Relaxed crystal structures

Sr6ZrO8 (Fm-3m), relaxed in r2SCAN:
{"group": "Fm-3m", "cell": {"a": 10.144}, "sites": [["Sr", "24d", 0, 0.25, 0.25], ["Zr", "4a", 0, 0, 0], ["O", "8c", 0.25, 0.25, 0.25], ["O", "24e", 0.211, 0, 0]]}

ZrGeO4 (I41/a), relaxed in r2SCAN:
{"group": "I4_1/a", "origin": 2, "cell": {"a": 4.878, "c": 10.6}, "sites": [["Zr", "4a", 0, 0.25, 0.125], ["Ge", "4b", 0, 0.25, 0.625], ["O", "16f", 0.1727, 0.0168, 0.2932]]}

ZrSnO4 (Cmmm), relaxed in r2SCAN:
{"group": "Cmmm", "cell": {"a": 6.8, "b": 6.869, "c": 3.219}, "sites": [["Zr", "2a", 0, 0, 0], ["Sn", "2c", 0.5, 0, 0.5], ["O", "4h", 0.1964, 0, 0.5], ["O", "4i", 0, 0.3075, 0]]}

ZrSnO4 (P2/c), relaxed in r2SCAN:
{"group": "P2/c", "cell": {"a": 4.874, "b": 5.738, "c": 5.249, "beta": 91.68}, "sites": [["Zr", "2f", 0.5, 0.6782, 0.25], ["Sn", "2e", 0, 0.1678, 0.25], ["O", "4g", 0.2259, 0.8941, 0.4288], ["O", "4g", 0.2724, 0.3923, 0.4161]]}

SrCu2O2 (I41/amd), relaxed in r2SCAN:
{"group": "I4_1/amd", "origin": 2, "cell": {"a": 5.458, "c": 9.803}, "sites": [["Sr", "4a", 0, 0.75, 0.125], ["Cu", "8d", 0, 0, 0.5], ["O", "8e", 0, 0.25, 0.1249]]}

MgZrO3 (R3c), relaxed in r2SCAN:
{"group": "R3c", "cell": {"a": 5.283, "c": 14.221}, "sites": [["Mg", "6a", 0, 0, 0], ["Zr", "6a", 0, 0, 0.2118], ["O", "18b", 0.0322, 0.3648, 0.2722]]}

MgZrO3 (R-3), relaxed in r2SCAN:
{"group": "R-3", "cell": {"a": 5.33, "c": 14.104}, "sites": [["Mg", "6c", 0, 0, 0.3542], ["Zr", "6c", 0, 0, 0.141], ["O", "18f", 0.301, 0.0029, 0.2491]]}

SrAl4O7 (C2/c), relaxed in r2SCAN:
{"group": "C2/c", "cell": {"a": 13.054, "b": 9.029, "c": 5.547, "beta": 106.16}, "sites": [["Sr", "4e", 0, 0.1895, 0.25], ["Al", "8f", 0.1216, 0.4402, 0.7656], ["Al", "8f", 0.1686, 0.0867, 0.7942], ["O", "4e", 0, 0.4751, 0.25], ["O", "8f", 0.119, 0.0379, 0.0453], ["O", "8f", 0.1251, 0.259, 0.6702], ["O", "8f", 0.1903, 0.445, 0.0971]]}
